Relaxed structures from a DFT study of the ligand transfer F* + AlCl2(CH3) → Cl* + AlFCl(CH3), which hands Cl to a top Si atom (originally bonded to 3 O and 1 F) on α-cristobalite SiO2(101) with 4.9 F per nm²

They can include metastable forms and reference structures, such as a clean host or a free molecule. Learned potentials proposed many of the starting structures, and made any amorphous part.

A slab (AlCCl2F8H11O56Si32), relaxed in r2SCAN+rVV10 with the first 40 atoms held:
111
Lattice="12.8567 0 0 -2.0524 12.6918 0 0 0 25" pbc="T T F"
H 7.08 2.814 6
H 3.353 5.987 6
H -0.375 9.16 6
H 8.755 12.333 6
H 1.73 0.184 6.474
H 10.859 3.357 6.474
H 7.132 6.53 6.474
H 3.405 9.703 6.474
O 5.86 1.102 7.332
O 2.133 4.275 7.332
O 11.262 7.448 7.332
O 7.535 10.621 7.332
Si 6.589 2.542 7.355
Si 2.862 5.715 7.355
Si -0.866 8.888 7.355
Si 8.264 12.061 7.355
Si 2.254 0.295 7.843
O 9.267 0.518 7.774
Si 11.383 3.467 7.843
O 5.539 3.691 7.774
Si 7.656 6.64 7.843
O 1.812 6.864 7.774
Si 3.929 9.813 7.843
O 10.941 10.037 7.774
O 0 2.816 7.898
O 9.129 5.989 7.898
O 5.402 9.162 7.898
O 1.675 12.335 7.898
Si 5.232 0.017 8.345
O 2.383 1.84 8.29
Si 1.505 3.19 8.345
O 11.512 5.013 8.29
Si 10.634 6.363 8.345
O 7.785 8.186 8.29
Si 6.907 9.536 8.345
O 4.058 11.358 8.29
O 7.806 2.577 8.414
O 4.078 5.75 8.414
O 0.351 8.923 8.414
O 9.481 12.096 8.414
Si 9.104 1.718 8.848
Si 5.38 4.896 8.838
Si 1.649 8.064 8.848
Si 10.778 11.237 8.845
O 10.408 2.673 8.865
O 6.682 5.85 8.865
O 2.952 9.02 8.865
O -0.775 12.193 8.866
O 5.25 0.647 9.836
O 1.533 3.81 9.84
O 10.666 6.989 9.834
O 6.929 10.157 9.837
O 8.904 1.123 10.333
O 5.187 4.3 10.319
O 1.45 7.47 10.333
O 10.576 10.637 10.327
Si 4.702 0.322 11.317
O 0.195 2.088 11.281
Si 0.943 3.518 11.312
O 9.383 5.268 11.318
Si 10.115 6.708 11.325
O 5.64 8.437 11.325
Si 6.377 9.876 11.329
O 1.919 11.575 11.277
O -0.081 4.68 11.739
O 9.067 7.863 11.735
O 5.335 11.035 11.743
Si 9.498 1.268 11.832
O 3.618 1.444 11.759
Si 5.806 4.447 11.805
Si 2.058 7.601 11.829
Si -1.675 10.785 11.819
O 10.963 0.589 11.914
O 7.271 3.787 11.88
O 3.53 6.947 11.886
O -0.206 10.121 11.89
O 9.663 2.82 12.245
O -1.528 12.342 12.228
Si 12.475 0.975 12.297
Si 8.776 4.159 12.317
O 5.927 5.99 12.252
Si 5.033 7.325 12.324
O 2.192 9.152 12.263
Si 1.305 10.489 12.299
O 5.897 0.372 12.391
O 2.152 3.51 12.391
O 11.33 6.75 12.385
O 7.595 9.915 12.386
Si 3.497 2.72 12.722
O 8.503 0.503 12.835
O 4.798 3.627 12.753
Si -0.233 5.889 12.805
O 1.077 6.817 12.83
Si 8.899 9.067 12.799
O 10.198 10.016 12.831
Si 5.162 12.236 12.813
F 1.347 11.108 13.744
F 12.555 1.565 13.753
F 8.816 4.737 13.775
F 5.068 7.908 13.78
F 3.353 2.158 14.242
F -0.449 5.297 14.236
F 8.698 8.481 14.236
F 4.961 11.639 14.244
Cl 6.162 2.473 15.54
Cl 3.581 4.941 15.474
Al 4.132 2.94 15.945
H 2.073 2.03 17.11
H 3.429 0.91 17.301
C 3.15 1.965 17.28
H 3.341 2.371 18.277

A slab (AlCCl2F8H11O56Si32), relaxed in r2SCAN+rVV10 with the first 40 atoms held:
111
Lattice="12.8567 0 0 -2.0524 12.6918 0 0 0 25" pbc="T T F"
H 7.08 2.814 6
H 3.353 5.987 6
H -0.375 9.16 6
H 8.755 12.333 6
H 1.73 0.184 6.474
H 10.859 3.357 6.474
H 7.132 6.53 6.474
H 3.405 9.703 6.474
O 5.86 1.102 7.332
O 2.133 4.275 7.332
O 11.262 7.448 7.332
O 7.535 10.621 7.332
Si 6.589 2.542 7.355
Si 2.862 5.715 7.355
Si -0.866 8.888 7.355
Si 8.264 12.061 7.355
Si 2.254 0.295 7.843
O 9.267 0.518 7.774
Si 11.383 3.467 7.843
O 5.539 3.691 7.774
Si 7.656 6.64 7.843
O 1.812 6.864 7.774
Si 3.929 9.813 7.843
O 10.941 10.037 7.774
O 0 2.816 7.898
O 9.129 5.989 7.898
O 5.402 9.162 7.898
O 1.675 12.335 7.898
Si 5.232 0.017 8.345
O 2.383 1.84 8.29
Si 1.505 3.19 8.345
O 11.512 5.013 8.29
Si 10.634 6.363 8.345
O 7.785 8.186 8.29
Si 6.907 9.536 8.345
O 4.058 11.358 8.29
O 7.806 2.577 8.414
O 4.078 5.75 8.414
O 0.351 8.923 8.414
O 9.481 12.096 8.414
Si 9.104 1.718 8.848
Si 5.38 4.896 8.838
Si 1.649 8.064 8.848
Si 10.778 11.237 8.845
O 10.408 2.673 8.865
O 6.682 5.85 8.865
O 2.952 9.02 8.865
O -0.775 12.193 8.866
O 5.253 0.646 9.836
O 1.535 3.806 9.842
O 10.663 6.987 9.835
O 6.932 10.16 9.835
O 8.902 1.125 10.334
O 5.186 4.301 10.319
O 1.449 7.471 10.333
O 10.574 10.638 10.327
Si 4.697 0.324 11.314
O 0.186 2.089 11.278
Si 0.939 3.516 11.313
O 9.376 5.268 11.321
Si 10.109 6.707 11.325
O 5.631 8.443 11.313
Si 6.373 9.879 11.324
O 1.903 11.583 11.275
O 3.623 1.459 11.748
O -0.083 4.683 11.735
O 9.063 7.864 11.734
O 5.332 11.039 11.736
Si 9.491 1.269 11.835
Si 5.8 4.456 11.806
Si 2.054 7.606 11.829
Si -1.682 10.787 11.821
O 10.956 0.592 11.918
O 7.261 3.79 11.889
O 3.526 6.952 11.893
O -0.214 10.122 11.897
O 5.927 6 12.246
O -1.535 12.344 12.23
Si 12.468 0.978 12.298
O 9.654 2.82 12.251
Si 8.767 4.16 12.323
Si 5.031 7.334 12.319
O 2.186 9.157 12.262
Si 1.298 10.494 12.3
O 5.887 0.365 12.392
O 2.139 3.503 12.404
O 11.324 6.75 12.386
O 7.586 9.911 12.387
Si 3.495 2.724 12.722
O 8.496 0.502 12.836
O 4.778 3.655 12.757
Si -0.237 5.89 12.802
O 1.072 6.82 12.83
Si 8.892 9.067 12.799
O 10.188 10.02 12.832
Si 5.156 12.233 12.813
F 1.345 11.112 13.745
F 12.552 1.571 13.752
F 8.811 4.741 13.779
F 5.07 7.919 13.774
F 3.372 2.147 14.237
F -0.45 5.295 14.233
F 8.694 8.479 14.236
F 4.957 11.624 14.239
Cl 6.289 2.31 15.363
Cl 3.782 4.829 15.652
Al 4.3 2.789 15.936
H 3.493 0.648 17.024
C 3.401 1.713 17.251
H 2.339 1.956 17.319
H 3.835 1.867 18.242

A slab (AlCCl2F8H11O56Si32), relaxed in r2SCAN+rVV10 with the first 40 atoms held:
111
Lattice="12.8567 0 0 -2.0524 12.6918 0 0 0 25" pbc="T T F"
H 7.08 2.814 6
H 3.353 5.987 6
H -0.375 9.16 6
H 8.755 12.333 6
H 1.73 0.184 6.474
H 10.859 3.357 6.474
H 7.132 6.53 6.474
H 3.405 9.703 6.474
O 5.86 1.102 7.332
O 2.133 4.275 7.332
O 11.262 7.448 7.332
O 7.535 10.621 7.332
Si 6.589 2.542 7.355
Si 2.862 5.715 7.355
Si -0.866 8.888 7.355
Si 8.264 12.061 7.355
Si 2.254 0.295 7.843
O 9.267 0.518 7.774
Si 11.383 3.467 7.843
O 5.539 3.691 7.774
Si 7.656 6.64 7.843
O 1.812 6.864 7.774
Si 3.929 9.813 7.843
O 10.941 10.037 7.774
O 0 2.816 7.898
O 9.129 5.989 7.898
O 5.402 9.162 7.898
O 1.675 12.335 7.898
Si 5.232 0.017 8.345
O 2.383 1.84 8.29
Si 1.505 3.19 8.345
O 11.512 5.013 8.29
Si 10.634 6.363 8.345
O 7.785 8.186 8.29
Si 6.907 9.536 8.345
O 4.058 11.358 8.29
O 7.806 2.577 8.414
O 4.078 5.75 8.414
O 0.351 8.923 8.414
O 9.481 12.096 8.414
Si 9.103 1.718 8.845
Si 5.378 4.894 8.841
Si 1.649 8.064 8.848
Si 10.779 11.236 8.846
O 10.408 2.673 8.866
O 6.682 5.847 8.866
O 2.952 9.02 8.864
O -0.775 12.194 8.865
O 5.246 0.651 9.837
O 1.528 3.822 9.831
O 10.675 6.996 9.831
O 6.938 10.156 9.837
O 8.896 1.119 10.327
O 5.181 4.298 10.326
O 1.455 7.468 10.333
O 10.584 10.636 10.329
Si 4.731 0.317 11.329
O 0.266 2.074 11.304
Si 0.984 3.519 11.318
O 9.441 5.246 11.311
Si 10.149 6.698 11.327
O 5.688 8.402 11.317
Si 6.406 9.849 11.33
O 1.962 11.566 11.291
O 11 0.581 11.839
Si 9.53 1.246 11.809
O 3.652 1.423 11.819
O 7.309 3.784 11.829
Si 5.834 4.427 11.799
O -0.054 4.657 11.776
Si 2.079 7.592 11.823
O 9.084 7.831 11.755
Si -1.651 10.772 11.817
O 5.35 10.989 11.761
O 3.554 6.941 11.857
O -0.178 10.116 11.868
O 9.686 2.793 12.243
O -1.509 12.324 12.242
Si 12.498 0.962 12.29
O 2.234 3.545 12.345
Si 8.81 4.139 12.293
O 5.94 5.963 12.269
Si 5.053 7.305 12.316
O 2.218 9.141 12.262
Si 1.33 10.477 12.299
O 5.955 0.371 12.375
O 11.369 6.748 12.377
O 7.63 9.901 12.379
Si 3.54 2.726 12.749
O 8.56 0.459 12.823
O 4.89 3.569 12.785
Si -0.203 5.882 12.823
O 1.107 6.809 12.831
Si 8.928 9.049 12.805
O 10.233 9.986 12.829
Si 5.203 12.212 12.804
F 12.502 1.541 13.748
F 1.359 11.087 13.748
F 8.812 4.707 13.757
F 5.077 7.902 13.767
F 8.717 8.479 14.247
F 3.328 2.219 14.275
F -0.439 5.321 14.261
F 4.987 11.658 14.251
Cl 3.228 5.175 15.128
Al 3.137 3.25 16.045
H 5.284 1.927 16.405
Cl 1.183 2.626 16.494
C 4.677 2.606 17.01
H 5.325 3.43 17.315
H 4.385 2.061 17.909
